Relaxed point defects in RhSi (P63/mmc)

Each is one defect in a periodic cell, named by the atoms that it adds and removes. Nearby atoms may have rearranged, and its site needn't be the most stable one. Unless it was free, the lattice is the bulk crystal's, which may come from another functional.

One interstitial H atom (HRh6Si6), relaxed in r2SCAN with the lattice free:
13
Lattice="-0.0563 -0.0108 5.5108 0.5263 6.2515 -0.011 -4.8052 2.6681 0.0489" pbc="T T T"
Rh -1.318 3.201 0.022
Rh 0.146 5.621 0.071
Rh -2.887 5.81 0.057
Si -3.063 1.87 1.071
Si -4.578 4.432 1.166
Si -1.304 4.845 1.781
Rh -1.497 2.646 2.779
Rh -2.538 6.52 2.841
Rh -4.726 2.739 2.866
Si -2.96 4.26 3.73
Si 0.188 3.993 3.806
H -4.256 2.947 4.505
Si -1.674 1.042 4.561
